Relaxed structures from a DFT study of these cases:
- an O vacancy near the interface of amorphous HfO2 on amorphous InGaZn4O7
- an O vacancy with added H and F near the interface of amorphous HfO2 on amorphous InGaZn4O7

They can include metastable forms and reference structures, such as a clean host or a free molecule. Learned potentials proposed many of the starting structures, and made any amorphous part.

A periodic cell (FGa11HHf40In11O156Zn44), relaxed in r2SCAN:
264
Lattice="11 0 0 0 11 0 0 0 26.5684" pbc="T T T"
O 4.399 8.599 0.152
O 10.951 7.101 0.559
O 2.957 6.465 0.671
In 1.459 2.503 0.853
O 6.781 8.956 0.919
O 9.721 9.482 0.873
Zn 7.343 7.094 1.113
Zn 0.159 10.77 1.057
O 6.176 5.538 1.318
Zn 5.899 1.781 1.434
O 1.288 4.468 1.482
Zn 2.863 8.354 1.456
O 1.868 9.953 1.483
O 5.169 10.965 1.528
In 7.995 10.503 1.584
O 10.852 1.56 2.03
Zn 4.431 6.011 1.981
Zn 3.326 0.049 2.162
Zn 10.167 7.916 2.18
O 7.797 1.434 2.307
O 2.618 1.846 2.483
Zn 5.541 9.132 2.502
O 5.393 3.234 2.579
O 8.897 4.118 2.684
Zn 6.921 4.356 2.701
Ga 9.295 2.353 2.777
O 8.423 7.25 2.787
O 4.241 7.798 2.888
Zn 1.472 5.181 3.218
O 3.452 5.419 3.621
O 7.046 9.954 3.582
Zn 0.979 1.833 3.724
In 3.728 3.209 3.736
O 0.112 6.511 3.658
O 10.248 9.177 3.915
O 3.983 10.587 4.024
In 9.041 5.707 4.126
Zn 5.788 0.232 4.384
O 1.712 3.527 4.433
Zn 8.204 8.682 4.446
O 9.949 1.875 4.519
O 7.086 4.884 4.625
Ga 3.615 7.049 4.613
O 2.185 8.359 4.575
Zn 10.124 10.938 4.734
Ga 0.398 7.962 4.772
O 5.026 2.062 5.032
O 1.257 0.295 5.106
Ga 2.731 10.034 5.18
Zn 6.36 3.366 5.476
O 8.268 7.203 5.676
O 5.043 7.389 5.727
Zn 1.045 4.699 5.9
O 10.042 4.97 5.87
Zn 9.557 3.073 6.102
Zn 6.524 6.151 6.099
O 8.893 10.399 6.132
O 2.371 6.105 6.262
O 6.008 10.85 6.391
O 0.081 7.947 6.579
Ga 1.166 1.352 6.654
O 7.765 2.429 6.737
Zn 4.659 1.3 6.76
Zn 5.361 8.992 6.758
O 0.457 3.007 6.903
O 5.351 4.523 6.871
O 3.29 9.497 6.895
Ga 7.685 0.513 6.952
In 9.459 6.59 7.331
O 2.839 1.134 7.407
Zn 10.207 9.574 7.393
Zn 3.711 5.323 7.47
Zn 1.967 7.667 7.568
O 0.074 0.322 7.73
O 7.625 5.549 7.981
In 6.575 3.671 8.41
O 6.347 8.359 8.365
O 5.221 2.037 8.48
Ga 2.659 10.461 8.476
Zn 0.654 3.933 8.672
O 10.706 5.62 8.733
O 7.697 0.294 8.773
O 3.469 6.912 8.846
O 9.403 8.415 8.786
O 1.428 9.111 8.842
O 2.614 4.16 8.856
Zn 3.3 2.364 9.195
Ga 0.238 0.94 9.465
Zn 4.63 8.352 9.461
Zn 5.727 0.592 9.628
In 6.747 6.462 9.638
O 4.205 10.256 9.589
O 2.043 0.772 9.843
O 10.734 2.64 9.77
In 7.699 9.365 9.798
O 5.329 4.914 10.029
Zn 8.28 1.394 10.421
O 7.337 3.145 10.386
In 3.273 5.498 10.438
In 10.936 8.996 10.362
Ga 10.275 5.955 10.467
O 10.101 10.93 10.464
O 8.429 6.1 10.9
O 6.031 7.993 10.876
O 4.074 2.103 11.013
O 6.872 0.058 11.117
O 0.504 7.162 11.108
Zn 5.55 3.381 11.346
O 8.857 8.929 11.545
In 3.36 10.971 11.518
Zn 10.918 2.71 11.707
Zn 8.471 4.192 11.669
O 10.45 4.597 11.709
O 1.611 9.794 11.917
O 2.287 4.545 12.063
O 3.673 6.841 12.085
O 9.157 1.882 12.162
Zn 2.064 7.953 12.194
Zn 9.365 10.711 12.335
Zn 2.748 2.624 12.414
Zn 8.291 7.366 12.546
Ga 5.132 7.849 12.598
O 4.68 9.652 12.591
Zn 6.485 10.447 12.846
O 1.013 1.8 12.98
Zn 0.582 5.439 13.077
O 5.102 3.946 13.194
O 3.823 0.93 13.41
O 6.533 6.929 13.394
O 8.199 4.065 13.612
Zn 3.419 5.07 13.638
H 8.283 0.356 13.657
Zn 1.088 10.792 13.686
O 1.417 7.082 13.793
F 6.585 1.849 13.947
Ga 8.538 2.233 13.891
O 9.512 6.661 13.897
O 10.275 9.89 13.877
Zn 6.489 5.009 13.973
Zn 10.77 8.059 14.334
O 7.027 9.442 14.345
O 2.853 3.143 14.425
O 10.955 4.351 14.634
Zn 4.115 10.228 14.576
Hf 4.676 2.286 14.726
O 4.513 8.098 14.715
O 2.253 9.642 14.858
Hf 0.957 2.617 15.011
O 9.701 1.874 15.279
Hf 8.728 10.221 15.304
Hf 9.265 5.239 15.35
O 1.102 0.747 15.548
O 3.079 5.692 15.461
Hf 2.587 7.66 15.457
Hf 6.46 7.77 15.54
O 7.225 5.85 15.62
O 4.802 0.673 15.985
O 5.041 3.754 16.084
O 8.473 8.3 16.085
O 0.651 7.943 16.179
O 8.174 3.775 16.298
O 7.617 0.539 16.377
O 10.227 10.004 16.603
O 1.764 3.253 16.802
Hf 1.315 10.23 16.86
O 5.361 6.564 17.048
O 5.904 9.094 17.008
O 9.809 6.016 17.144
Hf 3.329 4.583 17.16
O 2.905 8.755 17.213
Hf 8.767 2.075 17.256
Hf 6.589 4.712 17.409
Hf 10.07 8.026 17.451
Hf 5.9 0.06 17.621
O 1.946 0.655 18.082
O 10.254 3.502 18.119
Hf 4.47 7.92 18.215
O 10.199 1.015 18.297
O 2.95 6.21 18.316
O 7.254 2.872 18.362
Hf 0.918 2.266 18.531
O 4.87 4.26 18.523
O 0.287 9.382 18.659
O 7.673 5.812 18.767
O 7.561 0.315 18.892
O 8.723 8.652 18.901
O 4.763 9.895 18.933
O 5.112 1.478 19.194
O 2.326 3.78 19.2
Hf 9.562 5.099 19.204
O 0.299 6.835 19.352
Hf 9.394 10.576 19.55
O 5.633 7.417 19.846
Hf 4.197 3.208 20.101
Hf 1.849 5.652 20.094
Hf 7.215 1.977 20.304
Hf 7.662 7.672 20.302
O 8.641 3.636 20.417
Hf 1.067 8.737 20.372
O 0.648 1.976 20.54
Hf 4.361 10.952 20.535
O 2.77 7.549 20.609
O 2.402 10.278 20.553
O 10.952 4.651 20.748
O 8.991 1.104 20.818
O 8.991 6.396 20.949
O 5.904 3.387 21.119
O 10.891 10.322 21.059
O 3.34 1.637 21.186
O 3.575 4.971 21.196
O 8.365 9.498 21.273
O 6.187 0.478 21.388
Hf 10.018 2.715 21.574
Hf 4.691 7.367 21.682
Hf 1.592 0.675 21.847
O 4.706 9.432 21.888
O 10.963 7.972 22.074
O 6.711 7.977 22.17
O 1.414 5.929 22.322
Hf 10.229 5.871 22.476
O 5.753 5.864 22.642
O 7.86 2.501 22.68
Hf 6.584 10.03 22.721
Hf 9.882 9.848 22.845
O 10.844 1.126 22.95
O 1.752 3.25 22.976
Hf 6.56 4.048 22.977
O 1.666 9.705 23.018
O 10.309 3.915 23.21
Hf 2.973 4.672 23.154
O 8.284 5.465 23.447
O 3.57 7.262 23.373
Hf 1.54 7.697 23.475
O 4.638 3.466 23.638
O 8.282 10.864 23.559
O 2.357 0.982 23.796
O 8.838 8.246 23.786
Hf 7.111 7.057 24.098
O 5.729 0.569 24.217
Hf 0.552 2.447 24.488
O 10.963 6.697 24.488
O 6.045 8.865 24.512
Hf 7.765 1.489 24.656
O 10.789 9.648 24.733
Hf 4.065 1.871 24.855
Zn 9.15 4.119 24.907
O 2.468 5.659 24.876
O 7.193 3.561 24.979
Hf 1.847 10.413 25.017
O 9.553 2.072 25.111
O 5.6 6.093 25.257
O 2.151 8.392 25.299
Hf 3.917 7.147 25.485
O 2.408 2.889 25.602
Hf 9.851 8.081 25.646
O 10.996 4.083 25.749
O 3.673 0.008 25.766
O 8.188 6.986 25.916
O 0.818 0.862 26.059
Hf 5.564 10.163 26.066
O 7.287 0.366 26.315
Zn 5.913 4.383 26.27
O 5.123 2.58 26.377
Hf 1.095 5.63 26.411

A periodic cell (FGa11HHf40In11O156Zn44), relaxed in r2SCAN:
264
Lattice="11 0 0 0 11 0 0 0 26.5684" pbc="T T T"
O 4.43 8.642 0.078
O 2.991 6.477 0.617
O 10.976 7.142 0.573
In 1.441 2.578 0.846
O 6.795 8.981 0.883
O 9.711 9.51 0.902
Zn 0.107 10.838 1.022
Zn 7.333 7.114 1.098
O 1.885 10.017 1.209
O 6.167 5.56 1.326
Zn 2.859 8.391 1.329
Zn 5.883 1.819 1.447
O 1.31 4.535 1.474
O 5.186 10.993 1.506
In 7.976 10.526 1.601
Zn 4.389 5.966 1.942
Zn 3.315 0.083 2.05
O 10.812 1.601 2.013
Zn 10.129 7.915 2.19
O 7.744 1.451 2.336
Zn 5.531 9.153 2.436
O 2.58 1.851 2.46
O 5.316 3.27 2.579
O 8.846 4.123 2.67
Zn 6.87 4.354 2.707
Ga 9.251 2.364 2.784
O 8.383 7.255 2.787
O 4.221 7.818 2.778
Zn 1.422 5.183 3.243
O 3.404 5.444 3.618
O 7.009 9.944 3.57
Zn 0.936 1.816 3.699
In 3.667 3.207 3.75
O 0.043 6.476 3.662
O 10.229 9.15 3.919
O 3.915 10.545 3.917
In 8.967 5.697 4.121
Zn 5.708 0.2 4.351
O 1.653 3.51 4.429
O 9.891 1.841 4.514
Ga 3.65 7.122 4.466
O 2.146 8.31 4.54
Zn 8.149 8.676 4.475
O 7.021 4.829 4.636
Zn 10.062 10.909 4.727
Ga 0.358 7.912 4.776
O 4.942 2.017 5.024
O 1.208 0.27 5.051
Ga 2.682 10.015 5.107
Zn 6.286 3.31 5.479
O 8.173 7.162 5.67
O 4.99 7.355 5.677
O 9.929 4.899 5.849
Zn 0.914 4.621 5.923
Zn 9.448 3.011 6.104
Zn 6.437 6.087 6.097
O 8.804 10.33 6.096
O 5.93 10.804 6.346
O 2.181 5.976 6.411
Ga 1.094 1.306 6.613
O 10.973 7.867 6.557
O 7.672 2.354 6.746
Zn 5.289 8.95 6.737
Zn 4.587 1.24 6.761
O 3.277 9.521 6.802
Ga 7.597 0.434 6.944
O 0.344 2.93 6.909
O 5.263 4.443 6.881
In 9.365 6.508 7.311
O 2.756 1.107 7.377
Zn 10.117 9.49 7.358
Zn 3.608 5.206 7.462
O 10.994 0.24 7.654
Zn 1.786 7.462 7.655
O 7.546 5.44 7.956
O 6.267 8.274 8.325
In 6.493 3.566 8.427
Ga 2.559 10.378 8.358
O 5.136 1.937 8.514
Zn 0.569 3.823 8.689
O 10.607 5.504 8.692
O 7.573 0.192 8.758
O 9.322 8.326 8.751
O 1.343 9.019 8.76
O 2.523 4.029 8.899
O 3.408 6.803 8.878
Zn 3.233 2.249 9.238
Ga 0.097 0.854 9.392
Zn 4.557 8.27 9.425
O 4.086 10.166 9.509
In 6.667 6.37 9.588
Zn 5.637 0.468 9.656
O 1.906 0.676 9.76
O 10.57 2.54 9.763
In 7.633 9.27 9.793
O 5.288 4.783 10.015
In 10.858 8.861 10.331
O 7.307 3.032 10.433
In 3.215 5.368 10.438
Ga 10.206 5.827 10.436
O 9.947 10.866 10.385
Zn 8.188 1.267 10.476
O 5.99 7.892 10.826
O 8.363 6.066 10.864
O 0.505 6.973 11.006
O 4.002 1.962 11.089
O 6.808 10.908 11.126
Zn 5.485 3.262 11.373
In 3.089 10.752 11.367
O 8.874 8.812 11.497
Zn 10.661 2.577 11.695
Zn 8.316 4.229 11.651
O 10.341 4.492 11.709
O 1.342 9.537 11.789
O 2.237 4.433 12.091
O 3.661 6.66 12.105
Zn 2.023 7.778 12.13
Zn 9.31 10.57 12.281
O 8.978 1.563 12.428
Zn 2.626 2.496 12.392
O 4.447 9.459 12.392
Ga 5.101 7.739 12.521
Zn 8.268 7.325 12.563
H 2.636 0.491 12.948
Zn 6.186 10.557 12.896
O 0.809 1.9 13.016
Zn 0.566 5.346 13.038
O 5.172 3.909 13.192
O 6.511 6.938 13.419
O 8.247 4.222 13.593
Zn 3.478 4.973 13.575
Zn 1.047 10.818 13.65
O 1.399 7.016 13.783
O 4.889 0.574 13.888
O 9.543 6.757 13.919
O 10.204 9.984 13.888
Ga 8.684 2.488 14.039
Zn 6.454 4.999 14.127
O 7.214 9.534 14.217
Zn 10.842 8.135 14.309
Zn 3.94 9.998 14.338
F 6.904 2.037 14.351
O 2.968 2.833 14.361
O 10.953 4.338 14.661
O 4.491 8.073 14.703
O 2.132 9.527 14.812
Hf 4.86 2.296 14.87
Hf 0.998 2.6 15.018
O 9.777 1.841 15.346
Hf 9.329 5.352 15.376
O 3.075 5.603 15.382
Hf 8.77 10.205 15.411
O 1.195 0.732 15.538
Hf 2.557 7.558 15.476
Hf 6.488 7.858 15.493
O 7.324 5.961 15.648
O 5.225 4.051 15.993
O 0.659 7.804 16.197
O 8.459 8.365 16.19
O 8.262 3.814 16.27
O 7.696 0.553 16.448
O 4.842 1.294 16.555
O 10.354 9.946 16.587
O 1.835 3.284 16.775
O 5.851 9.273 16.884
Hf 1.4 10.254 16.883
O 5.465 6.712 17.041
Hf 3.402 4.607 17.145
O 9.819 6.036 17.21
O 2.938 8.804 17.175
Hf 8.823 2.132 17.336
Hf 6.667 4.801 17.41
Hf 10.162 8.037 17.535
Hf 5.986 0.214 17.698
O 2.03 0.684 18.091
O 10.31 3.519 18.181
O 2.955 6.251 18.206
Hf 4.564 8.091 18.151
O 10.296 1.022 18.277
O 7.368 3.045 18.428
Hf 1.01 2.3 18.517
O 4.942 4.308 18.494
O 0.383 9.423 18.683
O 7.722 5.951 18.833
O 7.683 0.512 18.938
O 8.777 8.767 18.927
O 4.869 9.997 18.973
O 2.41 3.827 19.17
Hf 9.604 5.147 19.239
O 5.257 1.578 19.34
O 0.318 6.891 19.313
Hf 9.466 10.667 19.605
O 5.659 7.506 19.817
Hf 1.902 5.715 20.034
Hf 4.272 3.271 20.104
Hf 7.711 7.694 20.259
Hf 7.292 2.09 20.414
Hf 1.147 8.816 20.405
O 0.771 2.011 20.523
O 8.722 3.734 20.517
Hf 4.462 0.03 20.601
O 2.817 7.588 20.574
O 2.495 10.332 20.618
O 0.053 4.704 20.723
O 9.102 1.214 20.861
O 9.08 6.472 20.955
O 5.955 3.532 21.133
O 10.972 10.396 21.083
O 3.428 1.706 21.24
O 3.591 5.027 21.184
O 8.439 9.582 21.31
O 6.293 0.525 21.437
Hf 10.187 2.797 21.554
Hf 4.743 7.427 21.664
Hf 1.677 0.738 21.901
O 4.802 9.482 21.903
O 0.023 8.04 22.085
O 6.793 7.993 22.128
O 1.447 5.986 22.319
Hf 10.27 5.939 22.496
O 7.782 2.526 22.697
O 5.758 5.939 22.656
Hf 6.717 10.033 22.699
O 10.895 1.188 22.949
O 1.745 3.244 22.921
Hf 9.97 9.916 22.877
Hf 6.571 4.124 23.018
Hf 2.957 4.682 23.117
O 1.68 9.766 23.084
O 10.342 3.982 23.21
O 8.309 5.513 23.442
O 3.615 7.386 23.364
Hf 1.585 7.744 23.495
O 4.644 3.526 23.645
O 8.354 10.916 23.591
O 8.893 8.296 23.789
O 2.381 1.02 23.861
Hf 7.163 7.109 24.094
O 5.761 0.63 24.248
Hf 0.572 2.483 24.502
O 10.987 6.741 24.498
O 6.131 8.919 24.484
Hf 7.777 1.54 24.652
O 2.487 5.716 24.816
O 10.808 9.721 24.799
Hf 4.092 1.924 24.868
Zn 9.179 4.168 24.915
O 7.231 3.619 25.007
O 9.576 2.131 25.095
Hf 1.882 10.444 25.123
O 5.655 6.13 25.251
O 2.149 8.399 25.336
Hf 3.966 7.168 25.44
O 2.427 2.968 25.596
Hf 9.877 8.13 25.666
O 3.719 0.074 25.793
O 0.02 4.133 25.755
O 8.22 7.022 25.919
Hf 5.612 10.219 26.027
O 0.82 0.948 26.067
O 7.327 0.408 26.321
Zn 5.946 4.422 26.28
O 5.144 2.635 26.391
Hf 1.124 5.69 26.384

A periodic cell (FGa11HHf40In11O156Zn44, charge +1, net moment 1 μB), relaxed in r2SCAN:
264
Lattice="11 0 0 0 11 0 0 0 26.5684" pbc="T T T"
O 4.412 8.644 0.062
O 2.975 6.473 0.613
O 10.958 7.146 0.58
In 1.451 2.59 0.84
O 6.774 8.987 0.892
O 9.699 9.513 0.917
Zn 0.089 10.848 1.027
Zn 7.315 7.124 1.111
O 1.879 10.023 1.156
O 6.157 5.564 1.319
Zn 2.855 8.394 1.338
O 5.189 0.002 1.501
Zn 5.872 1.832 1.46
O 1.302 4.539 1.474
In 7.961 10.531 1.605
Zn 4.376 5.95 1.938
Zn 3.31 0.089 2.019
O 10.807 1.611 2.003
Zn 10.119 7.915 2.203
O 7.735 1.461 2.323
O 2.582 1.853 2.445
Zn 5.518 9.165 2.458
O 5.308 3.287 2.581
O 8.839 4.131 2.664
Zn 6.866 4.367 2.706
Ga 9.243 2.371 2.773
O 8.368 7.254 2.796
O 4.22 7.81 2.762
Zn 1.41 5.173 3.252
O 3.392 5.437 3.612
O 7.003 9.949 3.58
Zn 0.93 1.815 3.681
O 0.029 6.462 3.671
In 3.661 3.205 3.754
O 10.227 9.132 3.922
O 3.919 10.532 3.885
In 8.969 5.69 4.128
Zn 5.701 0.211 4.352
O 1.644 3.494 4.434
Ga 3.653 7.113 4.45
O 9.88 1.839 4.503
O 2.14 8.291 4.494
Zn 8.138 8.652 4.454
O 7.018 4.84 4.637
Zn 10.058 10.905 4.685
Ga 0.36 7.897 4.781
O 1.203 0.261 5.016
O 4.946 2.017 5.022
Ga 2.671 9.998 5.058
Zn 6.285 3.319 5.47
O 8.191 7.161 5.684
O 4.993 7.345 5.663
Zn 0.91 4.594 5.931
O 9.93 4.885 5.865
Zn 9.441 3 6.095
Zn 6.45 6.094 6.105
O 8.818 10.348 6.081
O 2.174 5.943 6.427
O 5.918 10.807 6.361
Ga 1.102 1.293 6.576
O 0.004 7.868 6.575
O 7.662 2.351 6.748
Zn 5.292 8.945 6.706
Zn 4.599 1.27 6.768
O 3.246 9.476 6.753
Ga 7.599 0.435 6.915
O 0.328 2.894 6.932
O 5.277 4.432 6.903
O 2.766 1.092 7.345
In 9.386 6.487 7.319
Zn 10.084 9.478 7.316
Zn 3.612 5.184 7.455
O 0.107 0.15 7.662
Zn 1.785 7.438 7.662
O 7.575 5.422 7.983
O 6.293 8.247 8.297
Ga 2.552 10.357 8.278
In 6.521 3.545 8.422
O 5.109 1.941 8.572
O 7.612 0.179 8.735
Zn 0.571 3.803 8.703
O 10.671 5.523 8.715
O 9.35 8.325 8.749
O 3.422 6.767 8.863
O 1.447 8.971 8.87
O 2.526 3.995 8.967
Zn 3.232 2.219 9.224
Zn 4.573 8.236 9.343
Ga 0.124 0.847 9.369
O 4.125 10.143 9.408
Zn 5.699 0.4 9.557
In 6.676 6.341 9.608
O 1.945 0.695 9.746
O 10.568 2.51 9.788
In 7.645 9.239 9.758
O 5.286 4.761 10.084
In 10.861 8.869 10.307
Zn 8.234 1.256 10.44
O 7.306 2.996 10.447
In 3.23 5.39 10.448
O 10.003 10.854 10.397
Ga 10.245 5.814 10.454
O 5.968 7.9 10.812
O 8.395 6.038 10.877
O 0.469 7.026 11.089
O 6.834 10.911 11.094
In 3.108 10.671 11.22
O 3.989 1.783 11.288
Zn 5.514 3.258 11.394
O 8.868 8.817 11.496
Zn 8.377 4.17 11.611
Zn 10.716 2.507 11.737
O 10.391 4.442 11.705
O 1.416 9.646 11.897
O 2.227 4.509 12.136
O 3.658 6.708 12.146
Zn 2 7.806 12.163
Zn 2.587 2.623 12.345
Zn 9.314 10.559 12.28
O 9.02 1.545 12.438
O 4.464 9.541 12.402
Zn 8.314 7.293 12.527
Ga 5.11 7.784 12.512
H 4.509 1.089 12.692
Zn 6.293 10.489 12.845
O 0.965 1.695 12.966
Zn 0.494 5.387 13.078
O 5.16 3.937 13.224
O 6.547 7.004 13.405
O 4.806 0.749 13.577
O 8.232 4.168 13.559
Zn 3.476 5.076 13.593
Zn 0.974 10.761 13.688
O 1.378 7.045 13.813
O 9.574 6.656 13.878
O 10.162 9.932 13.91
Ga 8.644 2.443 14.049
Zn 6.507 5.075 13.988
F 6.846 1.983 14.35
O 2.978 2.815 14.347
O 7.143 9.622 14.298
Zn 10.766 8.091 14.369
Zn 4.031 10.059 14.365
O 10.911 4.216 14.626
O 4.532 8.136 14.685
O 2.21 9.625 14.773
Hf 4.86 2.41 14.938
Hf 1.061 2.575 15.037
O 9.682 1.705 15.346
Hf 9.298 5.276 15.361
O 3.076 5.66 15.421
Hf 2.582 7.63 15.441
Hf 6.512 7.857 15.528
Hf 8.782 10.255 15.455
O 1.126 0.723 15.572
O 7.29 5.92 15.621
O 5.129 3.988 16.102
O 8.487 8.349 16.13
O 8.217 3.763 16.247
O 0.688 7.915 16.192
O 4.802 0.995 16.295
O 7.639 0.547 16.492
O 10.317 9.969 16.677
O 1.853 3.282 16.767
Hf 1.391 10.246 16.921
O 5.431 6.683 17.025
O 5.902 9.21 16.966
O 9.822 6.026 17.126
O 2.972 8.828 17.135
Hf 3.362 4.686 17.224
Hf 8.785 2.109 17.353
Hf 6.657 4.812 17.438
Hf 10.178 8.004 17.557
Hf 5.937 0.166 17.702
O 2.001 0.692 18.111
O 10.292 3.527 18.139
Hf 4.537 8.044 18.184
O 10.265 1.032 18.316
O 2.965 6.331 18.291
O 7.325 3.041 18.422
Hf 0.968 2.309 18.537
O 4.923 4.373 18.539
O 0.462 9.34 18.698
O 7.735 5.952 18.782
O 8.791 8.752 18.919
O 7.633 0.502 18.954
O 4.804 9.977 18.983
O 2.37 3.879 19.154
Hf 9.618 5.159 19.222
O 0.216 6.766 19.227
O 5.182 1.579 19.265
Hf 9.413 10.667 19.63
O 5.649 7.489 19.833
Hf 4.243 3.295 20.119
Hf 1.835 5.721 20.106
Hf 7.702 7.72 20.282
Hf 7.272 2.105 20.409
O 0.726 2.042 20.529
O 8.706 3.735 20.487
Hf 1.165 8.9 20.481
Hf 4.436 0.059 20.597
O 2.76 7.598 20.651
O 2.473 10.399 20.659
O 0.015 4.703 20.753
O 9.061 1.22 20.87
O 9.03 6.464 20.964
O 5.929 3.528 21.134
O 10.93 10.431 21.089
O 3.414 1.745 21.241
O 3.537 4.992 21.22
O 8.402 9.586 21.289
O 6.255 0.56 21.428
Hf 10.13 2.814 21.584
Hf 4.731 7.442 21.69
Hf 1.65 0.813 21.936
O 4.784 9.503 21.892
O 0.004 8.023 22.068
O 6.772 8.016 22.144
O 1.417 5.956 22.336
Hf 10.214 5.958 22.529
O 5.752 5.947 22.643
O 7.794 2.562 22.686
Hf 6.689 10.061 22.7
O 1.685 3.169 22.889
Hf 9.976 9.922 22.909
O 10.857 1.191 22.973
Hf 6.544 4.134 23.026
Hf 2.892 4.618 23.142
O 1.589 9.759 23.073
O 10.31 3.999 23.234
O 3.611 7.42 23.381
O 8.284 5.524 23.461
Hf 1.575 7.727 23.492
O 4.615 3.524 23.639
O 8.342 10.929 23.572
O 8.898 8.295 23.784
O 2.391 0.988 23.869
Hf 7.147 7.13 24.108
O 5.75 0.643 24.236
Hf 0.522 2.483 24.531
O 10.968 6.753 24.501
O 6.135 8.944 24.481
Hf 7.759 1.539 24.657
O 2.455 5.723 24.801
O 10.774 9.756 24.835
Hf 4.085 1.917 24.875
Zn 9.147 4.179 24.94
O 7.202 3.615 25.004
O 9.547 2.138 25.126
Hf 1.867 10.438 25.146
O 5.642 6.133 25.241
O 2.119 8.393 25.331
Hf 3.946 7.16 25.446
O 2.405 2.994 25.555
Hf 9.863 8.143 25.684
O 3.71 0.081 25.808
O 10.993 4.143 25.765
O 8.201 7.045 25.925
Hf 5.602 10.219 26.039
O 0.815 0.964 26.07
O 7.325 0.4 26.308
Zn 5.93 4.424 26.287
O 5.121 2.638 26.397
Hf 1.105 5.698 26.392
